Relaxed surfaces of TiN (Fm-3m)

Miller indices refer to the conventional cell with roughly a = 4.2 Å. A slab's termination, or an adsorbate's site, needn't be the most stable one. Unless it was free, the lattice is the bulk crystal's, which may come from another functional.

A (100) slab (7 N and 7 Ti atoms), relaxed in r2SCAN:
14
Lattice="2.9928 0 0 0 2.9928 0 0 0 27.3972" pbc="T T F"
N 1.496 1.496 7.301
Ti 0 0 7.464
N 0 0 9.455
Ti 1.496 1.496 9.477
Ti 0 0 11.572
N 1.496 1.496 11.59
N 0 0 13.699
Ti 1.496 1.496 13.699
Ti 0 0 15.825
N 1.496 1.496 15.807
N 0 0 17.942
Ti 1.496 1.496 17.92
Ti 0 0 19.933
N 1.496 1.496 20.097
